Relaxed structures: I-42d ZnCN2(110) on Pm-3m PbTiO3(110)

2 cells of ZnCN2(110) on 3 of PbTiO3(110), with [001] along [1-10]; the film is strained by +2.0% and −4.1% in the plane and −0.7% along its normal. The learned potential PET-MAD placed the film on the substrate, for up to three pairs of terminations. DFT then relaxed up to 6 Å on each side of the interface, with the rest of the substrate held and the rest of the film rigid, and the same atoms of each slab alone.

The interface (24 C, 48 N, 63 O, 21 Pb, 21 Ti and 24 Zn atoms), relaxed in r2SCAN+rVV10:
201
Lattice="0 5.5573 0 -11.7887 0 0 0 0 50.4" pbc="T T F"
O -9.811 3.833 6.66
O -5.882 3.833 6.66
O -1.952 3.833 6.66
Pb -11.771 4.952 7.119
Pb -7.841 4.952 7.119
Pb -3.912 4.952 7.119
O -11.78 2.857 8.115
O -7.85 2.857 8.115
O -3.92 2.857 8.115
Ti -9.809 2.837 8.294
Ti -5.879 2.837 8.294
Ti -1.95 2.837 8.294
O -9.815 1.226 9.27
O -5.886 1.226 9.27
O -1.956 1.226 9.27
O -9.826 4.083 9.567
O -5.897 4.083 9.567
O -1.967 4.083 9.567
Ti -9.736 0.149 10.77
Ti -5.807 0.149 10.77
Ti -1.877 0.149 10.77
O -7.867 5.512 10.909
O -3.937 5.512 10.909
O -0.008 5.512 10.909
Pb -11.744 3.034 10.986
Pb -7.815 3.034 10.986
Pb -3.885 3.034 10.986
O -9.824 1.389 12.229
O -5.894 1.389 12.229
O -1.965 1.389 12.229
O -9.824 4.168 12.229
O -5.894 4.168 12.229
O -1.965 4.168 12.229
Pb -7.859 0 13.618
Pb -3.93 0 13.618
Pb 0 0 13.618
Ti -9.824 2.779 13.618
O -7.859 2.779 13.618
Ti -5.894 2.779 13.618
O -3.93 2.779 13.618
Ti -1.965 2.779 13.618
O 0 2.779 13.618
O -9.824 1.389 15.008
O -5.894 1.389 15.008
O -1.965 1.389 15.008
O -9.824 4.168 15.008
O -5.894 4.168 15.008
O -1.965 4.168 15.008
Ti -9.824 0 16.397
O -7.859 0 16.397
Ti -5.894 0 16.397
O -3.93 0 16.397
Ti -1.965 0 16.397
O 0 0 16.397
Pb -7.859 2.779 16.397
Pb -3.93 2.779 16.397
Pb 0 2.779 16.397
O -9.824 1.389 17.786
O -5.894 1.389 17.786
O -1.965 1.389 17.786
O -9.824 4.168 17.786
O -5.894 4.168 17.786
O -1.965 4.168 17.786
Pb -7.859 0 19.175
Pb -3.93 0 19.175
Pb 0 0 19.175
Ti -9.824 2.779 19.175
O -7.859 2.779 19.175
Ti -5.894 2.779 19.175
O -3.93 2.779 19.175
Ti -1.965 2.779 19.175
O 0 2.779 19.175
O -9.834 1.257 20.487
O -5.894 4.156 20.53
O -1.995 4.2 20.494
O -5.942 1.383 20.58
O -1.943 1.415 20.635
O -9.828 4.042 20.677
Pb -7.76 2.889 21.878
Pb -3.883 2.929 21.903
Ti -9.76 5.542 21.945
O -7.869 5.459 21.907
O -3.949 0.007 21.991
Ti -1.902 0.036 21.98
Ti -5.888 0.126 21.992
Pb -0.056 2.859 21.969
O -11.786 5.444 21.993
O -2.077 3.941 23.12
O -9.795 1.545 23.157
O -5.858 4.075 23.212
O -1.883 1.119 23.536
O -5.985 1.27 23.454
O -9.796 4.431 23.621
Ti -9.759 2.67 24.55
Pb -3.846 0.177 24.594
O -0.031 2.906 24.58
O -3.957 2.603 24.674
Ti -5.834 3.003 24.659
Pb -11.765 0.028 24.837
O -7.845 2.929 24.777
Ti -1.923 2.969 24.774
Pb -7.84 5.431 25.043
O -1.957 4.457 25.705
O -5.742 4.289 25.927
O -10.024 1.583 25.959
N -2.083 1.972 26.839
C -2.579 0.98 27.37
N -8.35 4.968 27.361
Zn -4.996 5.015 27.615
N -5.922 1.238 27.67
Zn -10.663 2.247 27.69
C -8.505 3.847 27.814
N -11.665 3.96 27.787
Zn -1.94 3.788 27.864
N -3.068 5.529 27.871
C -5.521 2.289 28.173
N -8.768 2.737 28.247
C -11.357 5.059 28.24
Zn -7.856 1.028 28.312
N -11.13 0.614 28.695
N -5.185 3.346 28.681
N -2.104 3.495 29.952
N -7.917 0.713 30.28
C -1.867 2.368 30.381
C -7.669 5.128 30.637
Zn -11.375 0.916 30.674
Zn -5.391 3.635 30.669
N -1.563 1.252 30.782
N -7.353 3.987 30.932
N -4.459 5.338 30.939
N -10.397 2.591 30.99
Zn -2.462 5.079 31.114
Zn -8.408 2.365 31.197
C -4.771 0.9 31.309
C -10.733 3.717 31.323
N -5.008 2.031 31.719
N -10.998 4.848 31.715
N -8.204 2.098 33.169
N -2.309 4.877 33.169
C -8.406 0.962 33.566
C -2.512 3.74 33.566
Zn -4.789 2.309 33.7
Zn -10.683 5.088 33.7
N -2.792 2.609 33.922
N -8.686 5.387 33.922
N -11.634 1.219 34.007
N -5.74 3.998 34.007
Zn -1.841 0.921 34.227
Zn -7.735 3.7 34.227
C -11.351 2.35 34.363
C -5.456 5.128 34.363
N -5.254 0.708 34.76
N -11.148 3.487 34.76
N -2.15 0.661 36.222
N -8.045 3.44 36.222
C -7.681 2.341 36.632
C -1.786 5.12 36.632
Zn -5.321 0.939 36.765
Zn -11.216 3.718 36.765
N -7.283 1.245 37.001
N -4.337 2.635 37.035
N -1.389 4.023 37.001
N -10.232 5.414 37.035
Zn -2.374 2.328 37.271
Zn -8.268 5.106 37.271
C -10.627 0.952 37.4
C -4.733 3.731 37.4
N -10.989 2.05 37.812
N -5.094 4.829 37.812
N -2.198 2.054 39.269
N -8.092 4.833 39.269
C -2.487 0.938 39.665
C -8.381 3.716 39.665
Zn -10.722 2.316 39.792
Zn -4.828 5.094 39.792
N -8.729 2.599 40.019
N -2.835 5.377 40.019
N -5.753 1.234 40.131
N -11.647 4.012 40.131
Zn -7.718 0.922 40.265
Zn -1.824 3.7 40.265
C -5.437 2.363 40.478
C -11.332 5.141 40.478
N -11.089 0.715 40.866
N -5.195 3.494 40.866
N -8.014 0.678 42.25
N -2.119 3.457 42.25
C -1.903 2.336 42.675
C -7.797 5.115 42.675
Zn -11.375 0.91 42.923
Zn -5.481 3.689 42.923
N -1.592 1.209 43.022
Zn -8.527 2.38 42.967
N -7.486 3.988 43.022
Zn -2.633 5.159 42.967
N -10.373 2.49 43.404
N -4.479 5.268 43.404
C -4.883 0.885 43.568
C -10.777 3.663 43.568
N -5.24 2.002 43.757
N -11.135 4.781 43.757

The strained slab of I-42d ZnCN2(110) alone (24 C, 48 N and 24 Zn atoms), relaxed in r2SCAN+rVV10:
96
Lattice="0 5.5573 0 -11.7887 0 0 0 0 30.24" pbc="T T F"
N -2.04 2.011 6.828
N -7.935 4.79 6.828
C -2.393 0.896 7.046
C -8.287 3.675 7.046
N -8.696 2.502 7.226
N -2.801 5.28 7.226
N -5.695 1.204 7.577
Zn -10.544 2.383 7.642
N -11.59 3.983 7.577
Zn -4.65 5.161 7.642
Zn -7.703 0.914 7.669
Zn -1.808 3.693 7.669
C -5.377 2.331 7.923
C -11.271 5.109 7.923
N -11.045 0.675 8.344
N -5.151 3.454 8.344
N -7.96 0.734 9.749
N -2.065 3.513 9.749
C -1.826 2.383 10.147
C -7.72 5.162 10.147
Zn -11.339 0.924 10.327
Zn -5.444 3.703 10.327
N -1.511 1.249 10.492
N -10.344 2.622 10.53
N -7.405 4.028 10.492
N -4.45 5.401 10.53
Zn -8.351 2.342 10.786
Zn -2.457 5.121 10.786
C -4.782 0.955 10.919
C -10.676 3.734 10.919
N -5.044 2.071 11.346
N -10.939 4.85 11.346
N -8.189 2.104 12.796
N -2.295 4.883 12.796
C -8.391 0.968 13.193
C -2.497 3.747 13.193
Zn -4.774 2.316 13.328
Zn -10.668 5.095 13.328
N -2.777 2.615 13.549
N -8.671 5.394 13.549
N -11.619 1.226 13.634
N -5.725 4.004 13.634
Zn -1.826 0.927 13.854
Zn -7.72 3.706 13.854
C -11.336 2.356 13.99
C -5.441 5.135 13.99
N -5.239 0.715 14.388
N -11.133 3.493 14.388
N -2.135 0.668 15.849
N -8.03 3.446 15.849
C -7.666 2.347 16.259
C -1.771 5.126 16.259
Zn -5.306 0.946 16.392
Zn -11.201 3.724 16.392
N -7.268 1.251 16.628
N -1.374 4.03 16.628
N -4.322 2.642 16.662
N -10.216 5.42 16.662
Zn -2.359 2.334 16.898
Zn -8.253 5.113 16.898
C -10.613 0.959 17.028
C -4.718 3.737 17.028
N -10.974 2.057 17.439
N -5.079 4.835 17.439
N -2.183 2.061 18.896
N -8.077 4.839 18.896
C -2.472 0.944 19.292
C -8.366 3.723 19.292
Zn -10.707 2.322 19.42
Zn -4.813 5.101 19.42
N -8.714 2.605 19.646
N -2.82 5.384 19.646
N -5.738 1.24 19.758
N -11.632 4.019 19.758
Zn -7.703 0.928 19.892
Zn -1.809 3.707 19.892
C -5.422 2.369 20.105
C -11.317 5.148 20.105
N -11.074 0.721 20.493
N -5.18 3.5 20.493
N -7.998 0.685 21.877
N -2.104 3.463 21.877
C -1.888 2.342 22.302
C -7.782 5.121 22.302
Zn -11.36 0.917 22.551
N -1.577 1.216 22.649
Zn -8.512 2.387 22.595
Zn -5.466 3.696 22.551
N -7.471 3.994 22.649
Zn -2.618 5.165 22.595
N -10.358 2.496 23.031
N -4.464 5.275 23.031
C -4.868 0.891 23.195
C -10.762 3.67 23.195
N -5.225 2.009 23.384
N -11.12 4.787 23.384
